Relaxed crystal structures

Sr3Ga2P4 (Pnnm), relaxed in r2SCAN+rVV10:
{"group": "Pnnm", "cell": {"a": 6.854, "b": 15.837, "c": 4.104}, "sites": [["Sr", "2a", 0, 0, 0], ["Sr", "4g", 0.2971, 0.2004, 0], ["Ga", "4g", 0.126, 0.4175, 0], ["P", "4g", 0.2189, 0.5634, 0], ["P", "4g", 0.2599, 0.8409, 0]]}
